Relaxed structures from a DFT study of HCl adsorbed on α-cristobalite SiO2(101) with 4.9 F per nm²

They can include metastable forms and reference structures, such as a clean host or a free molecule. Learned potentials proposed many of the starting structures, and made any amorphous part.

A slab (ClF8H9O56Si32), relaxed in r2SCAN+rVV10 with the first 40 atoms held:
106
Lattice="12.8567 0 0 -2.0524 12.6918 0 0 0 25" pbc="T T F"
H 7.08 2.814 5
H 3.353 5.987 5
H -0.375 9.16 5
H 8.755 12.333 5
H 1.73 0.184 5.474
H 10.859 3.357 5.474
H 7.132 6.53 5.474
H 3.405 9.703 5.474
O 5.86 1.102 6.332
O 2.133 4.275 6.332
O 11.262 7.448 6.332
O 7.535 10.621 6.332
Si 6.589 2.542 6.355
Si 2.862 5.715 6.355
Si -0.866 8.888 6.355
Si 8.264 12.061 6.355
Si 2.254 0.294 6.843
O 9.267 0.518 6.773
Si 11.383 3.467 6.843
O 5.539 3.691 6.773
Si 7.656 6.64 6.843
O 1.812 6.864 6.773
Si 3.929 9.813 6.843
O 10.941 10.037 6.773
O 0 2.816 6.898
O 9.129 5.989 6.898
O 5.402 9.162 6.898
O 1.675 12.335 6.898
Si 5.232 0.017 7.345
O 2.383 1.84 7.29
Si 1.505 3.19 7.345
O 11.512 5.013 7.29
Si 10.634 6.363 7.345
O 7.785 8.186 7.29
Si 6.907 9.536 7.345
O 4.058 11.358 7.29
O 7.806 2.577 7.414
O 4.078 5.75 7.414
O 0.351 8.923 7.414
O 9.48 12.096 7.414
Si 9.105 1.719 7.843
Si 5.376 4.892 7.845
Si 1.649 8.064 7.845
Si 10.778 11.237 7.846
O 10.408 2.674 7.865
O 6.68 5.847 7.865
O 2.953 9.019 7.865
O -0.774 12.192 7.865
O 5.268 0.639 8.838
O 1.532 3.814 8.836
O 10.664 6.995 8.832
O 6.941 10.163 8.834
O 8.902 1.126 9.326
O 5.173 4.297 9.33
O 1.447 7.468 9.329
O 10.573 10.646 9.331
Si 4.689 0.366 10.32
O 0.228 2.107 10.325
Si 0.97 3.542 10.324
O 9.344 5.294 10.304
Si 10.095 6.725 10.317
O 5.613 8.46 10.304
Si 6.374 9.886 10.318
O 1.879 11.631 10.301
O 3.659 1.538 10.722
O -0.07 4.707 10.727
O 9.053 7.886 10.72
O 5.335 11.056 10.718
Si 9.507 1.292 10.816
Si 5.777 4.455 10.822
Si 2.045 7.627 10.822
Si -1.686 10.795 10.827
O 10.97 0.623 10.895
O 7.245 3.792 10.9
O 3.513 6.963 10.906
O -0.216 10.131 10.902
O 9.656 2.848 11.223
O 5.92 6.011 11.231
O 2.193 9.184 11.228
O -1.541 12.348 11.246
Si 12.478 0.993 11.32
Si 8.755 4.177 11.303
Si 5.024 7.343 11.305
Si 1.293 10.514 11.303
O 5.884 0.378 11.408
O 2.183 3.582 11.388
O 11.303 6.749 11.386
O 7.57 9.913 11.397
O 8.495 0.54 11.816
Si 3.491 2.737 11.792
O 4.788 3.686 11.832
Si -0.243 5.908 11.793
O 1.052 6.862 11.831
Si 8.886 9.076 11.803
O 10.188 10.016 11.832
Si 5.169 12.258 11.778
F 12.525 1.566 12.781
F 8.803 4.745 12.767
F 5.077 7.92 12.767
F 1.35 11.087 12.765
F 3.292 2.137 13.225
F -0.442 5.315 13.228
F 8.685 8.453 13.225
F 5.03 11.659 13.228
H 7.106 11.571 14.195
Cl 8.374 11.755 14.263

A slab (ClF8H9O56Si32), relaxed in r2SCAN+rVV10 with the first 40 atoms held:
106
Lattice="12.8567 0 0 -2.0524 12.6918 0 0 0 25" pbc="T T F"
H 7.08 2.814 5
H 3.353 5.987 5
H -0.375 9.16 5
H 8.755 12.333 5
H 1.73 0.184 5.474
H 10.859 3.357 5.474
H 7.132 6.53 5.474
H 3.405 9.703 5.474
O 5.86 1.102 6.332
O 2.133 4.275 6.332
O 11.262 7.448 6.332
O 7.535 10.621 6.332
Si 6.589 2.542 6.355
Si 2.862 5.715 6.355
Si -0.866 8.888 6.355
Si 8.264 12.061 6.355
Si 2.254 0.294 6.843
O 9.267 0.518 6.773
Si 11.383 3.467 6.843
O 5.539 3.691 6.773
Si 7.656 6.64 6.843
O 1.812 6.864 6.773
Si 3.929 9.813 6.843
O 10.941 10.037 6.773
O 0 2.816 6.898
O 9.129 5.989 6.898
O 5.402 9.162 6.898
O 1.675 12.335 6.898
Si 5.232 0.017 7.345
O 2.383 1.84 7.29
Si 1.505 3.19 7.345
O 11.512 5.013 7.29
Si 10.634 6.363 7.345
O 7.785 8.186 7.29
Si 6.907 9.536 7.345
O 4.058 11.358 7.29
O 7.806 2.577 7.414
O 4.078 5.75 7.414
O 0.351 8.923 7.414
O 9.48 12.096 7.414
Si 9.104 1.718 7.845
Si 5.376 4.891 7.845
Si 1.649 8.064 7.845
Si 10.778 11.238 7.846
O 10.408 2.672 7.867
O 6.68 5.846 7.865
O 2.953 9.02 7.865
O -0.773 12.191 7.865
O 5.265 0.649 8.832
O 1.538 3.821 8.832
O 10.664 6.994 8.832
O 6.941 10.164 8.833
O 8.899 1.126 9.333
O 5.173 4.296 9.33
O 1.447 7.469 9.329
O 10.575 10.651 9.333
Si 4.719 0.366 10.323
O 0.265 2.081 10.299
Si 0.986 3.527 10.32
O 9.372 5.27 10.301
Si 10.109 6.709 10.32
O 5.646 8.449 10.317
Si 6.396 9.879 10.324
O 1.945 11.614 10.321
O 3.67 1.514 10.744
O -0.068 4.673 10.739
O 9.057 7.855 10.738
O 5.352 11.04 10.736
Si 9.525 1.282 10.815
Si 5.785 4.446 10.82
Si 2.058 7.611 10.82
Si -1.665 10.785 10.823
O 10.994 0.628 10.88
O 7.256 3.785 10.883
O 3.531 6.955 10.881
O -0.185 10.14 10.867
O 9.654 2.83 11.246
O 5.931 5.999 11.238
O 2.203 9.163 11.245
Si 12.503 0.988 11.311
Si 8.762 4.167 11.301
Si 5.037 7.333 11.306
Si 1.318 10.503 11.305
O -1.532 12.333 11.264
O 5.943 0.415 11.377
O 2.201 3.572 11.381
O 11.326 6.737 11.379
O 7.611 9.918 11.382
O 8.553 0.495 11.841
Si 3.504 2.726 11.8
O 4.806 3.669 11.832
Si -0.228 5.887 11.794
O 1.076 6.828 11.825
Si 8.91 9.063 11.805
O 10.233 9.973 11.824
Si 5.187 12.25 11.787
F 12.548 1.603 12.755
F 8.796 4.745 12.762
F 5.067 7.902 12.77
F 1.347 11.073 12.77
F 3.298 2.144 13.239
F -0.435 5.309 13.234
F 8.699 8.463 13.235
F 4.999 11.679 13.236
H 7.603 12.421 13.673
Cl 8.618 11.825 14.183

A slab (ClF8H9O56Si32), relaxed in r2SCAN+rVV10 with the first 40 atoms held:
106
Lattice="12.8567 0 0 -2.0524 12.6918 0 0 0 25" pbc="T T F"
H 7.08 2.814 5
H 3.353 5.987 5
H -0.375 9.16 5
H 8.755 12.333 5
H 1.73 0.184 5.474
H 10.859 3.357 5.474
H 7.132 6.53 5.474
H 3.405 9.703 5.474
O 5.86 1.102 6.332
O 2.133 4.275 6.332
O 11.262 7.448 6.332
O 7.535 10.621 6.332
Si 6.589 2.542 6.355
Si 2.862 5.715 6.355
Si -0.866 8.888 6.355
Si 8.264 12.061 6.355
Si 2.254 0.294 6.843
O 9.267 0.518 6.773
Si 11.383 3.467 6.843
O 5.539 3.691 6.773
Si 7.656 6.64 6.843
O 1.812 6.864 6.773
Si 3.929 9.813 6.843
O 10.941 10.037 6.773
O 0 2.816 6.898
O 9.129 5.989 6.898
O 5.402 9.162 6.898
O 1.675 12.335 6.898
Si 5.232 0.017 7.345
O 2.383 1.84 7.29
Si 1.505 3.19 7.345
O 11.512 5.013 7.29
Si 10.634 6.363 7.345
O 7.785 8.186 7.29
Si 6.907 9.536 7.345
O 4.058 11.358 7.29
O 7.806 2.577 7.414
O 4.078 5.75 7.414
O 0.351 8.923 7.414
O 9.48 12.096 7.414
Si 9.104 1.718 7.845
Si 5.376 4.891 7.845
Si 1.649 8.065 7.844
Si 10.778 11.237 7.845
O 10.408 2.673 7.866
O 6.68 5.847 7.866
O 2.954 9.019 7.865
O -0.775 12.192 7.865
O 5.261 0.649 8.833
O 1.536 3.819 8.833
O 10.668 6.993 8.833
O 6.936 10.159 8.836
O 8.904 1.123 9.33
O 5.172 4.297 9.329
O 1.447 7.472 9.329
O 10.578 10.642 9.331
Si 4.708 0.367 10.322
O 0.246 2.107 10.321
Si 0.989 3.542 10.325
O 9.373 5.276 10.306
Si 10.114 6.712 10.322
O 5.652 8.445 10.334
Si 6.388 9.884 10.328
O 1.921 11.619 10.308
O 3.655 1.512 10.742
O -0.056 4.698 10.739
O 9.067 7.868 10.734
O 5.341 11.039 10.739
Si 9.517 1.274 10.82
Si 5.788 4.434 10.817
Si 2.056 7.623 10.819
Si -1.665 10.793 10.82
O 10.987 0.614 10.886
O 7.264 3.784 10.87
O 3.527 6.962 10.878
O -0.194 10.133 10.884
O 9.663 2.828 11.237
O 5.924 5.987 11.247
O 2.21 9.176 11.237
O -1.522 12.346 11.238
Si 12.495 0.989 11.308
Si 8.768 4.161 11.298
Si 5.033 7.321 11.305
Si 1.314 10.508 11.303
O 5.924 0.404 11.381
O 2.206 3.58 11.382
O 11.32 6.743 11.391
O 7.605 9.927 11.385
O 8.532 0.501 11.831
Si 3.504 2.724 11.803
O 4.824 3.639 11.825
Si -0.224 5.904 11.801
O 1.064 6.862 11.827
Si 8.909 9.075 11.795
O 10.212 10.016 11.832
Si 5.177 12.25 11.795
F 12.528 1.554 12.775
F 8.796 4.734 12.762
F 5.068 7.881 12.782
F 1.351 11.08 12.767
F 3.287 2.14 13.239
F -0.423 5.316 13.238
F 8.698 8.488 13.232
F 4.971 11.664 13.234
Cl 3.197 5.567 14.297
H 4.075 6.498 14.369

A slab (ClF8H9O56Si32), relaxed in r2SCAN+rVV10 with the first 40 atoms held:
106
Lattice="12.8567 0 0 -2.0524 12.6918 0 0 0 25" pbc="T T F"
H 7.08 2.814 5
H 3.353 5.987 5
H -0.375 9.16 5
H 8.755 12.333 5
H 1.73 0.184 5.474
H 10.859 3.357 5.474
H 7.132 6.53 5.474
H 3.405 9.703 5.474
O 5.86 1.102 6.332
O 2.133 4.275 6.332
O 11.262 7.448 6.332
O 7.535 10.621 6.332
Si 6.589 2.542 6.355
Si 2.862 5.715 6.355
Si -0.866 8.888 6.355
Si 8.264 12.061 6.355
Si 2.254 0.294 6.843
O 9.267 0.518 6.773
Si 11.383 3.467 6.843
O 5.539 3.691 6.773
Si 7.656 6.64 6.843
O 1.812 6.864 6.773
Si 3.929 9.813 6.843
O 10.941 10.037 6.773
O 0 2.816 6.898
O 9.129 5.989 6.898
O 5.402 9.162 6.898
O 1.675 12.335 6.898
Si 5.232 0.017 7.345
O 2.383 1.84 7.29
Si 1.505 3.19 7.345
O 11.512 5.013 7.29
Si 10.634 6.363 7.345
O 7.785 8.186 7.29
Si 6.907 9.536 7.345
O 4.058 11.358 7.29
O 7.806 2.577 7.414
O 4.078 5.75 7.414
O 0.351 8.923 7.414
O 9.48 12.096 7.414
Si 9.104 1.718 7.845
Si 5.376 4.891 7.846
Si 1.65 8.065 7.843
Si 10.778 11.238 7.845
O 10.408 2.673 7.866
O 6.68 5.846 7.865
O 2.953 9.02 7.865
O -0.775 12.192 7.865
O 5.262 0.649 8.832
O 1.538 3.818 8.834
O 10.669 6.986 8.838
O 6.934 10.16 8.835
O 8.902 1.122 9.329
O 5.172 4.299 9.331
O 1.448 7.472 9.326
O 10.576 10.643 9.33
Si 4.699 0.375 10.319
O 0.222 2.108 10.305
Si 0.976 3.537 10.319
O 9.344 5.279 10.3
Si 10.096 6.709 10.32
O 5.637 8.449 10.325
Si 6.377 9.885 10.325
O 1.899 11.634 10.306
O 3.655 1.533 10.727
O -0.066 4.701 10.725
O 9.062 7.876 10.727
O 5.334 11.046 10.731
Si 9.504 1.277 10.822
Si 5.773 4.446 10.826
Si 2.057 7.634 10.816
Si -1.674 10.797 10.821
O 10.973 0.615 10.899
O 7.244 3.784 10.895
O 3.521 6.967 10.89
O -0.204 10.136 10.893
O 9.651 2.833 11.232
O 5.918 5.998 11.247
O 2.204 9.188 11.227
O -1.532 12.352 11.236
Si 12.484 0.994 11.304
Si 8.752 4.164 11.301
Si 5.028 7.335 11.318
Si 1.305 10.518 11.303
O 5.909 0.403 11.385
O 2.177 3.568 11.393
O 11.294 6.723 11.405
O 7.592 9.927 11.386
O 8.515 0.509 11.831
Si 3.489 2.728 11.804
O 4.794 3.664 11.833
Si -0.229 5.908 11.781
O 1.047 6.879 11.816
Si 8.898 9.078 11.794
O 10.198 10.024 11.832
Si 5.165 12.251 11.794
F 12.531 1.571 12.766
F 8.805 4.739 12.764
F 5.071 7.907 12.781
F 1.348 11.087 12.767
F 3.283 2.114 13.229
F -0.372 5.315 13.233
F 8.696 8.484 13.229
F 4.963 11.662 13.231
H 1.715 5.235 14.263
Cl 2.983 5.431 14.273
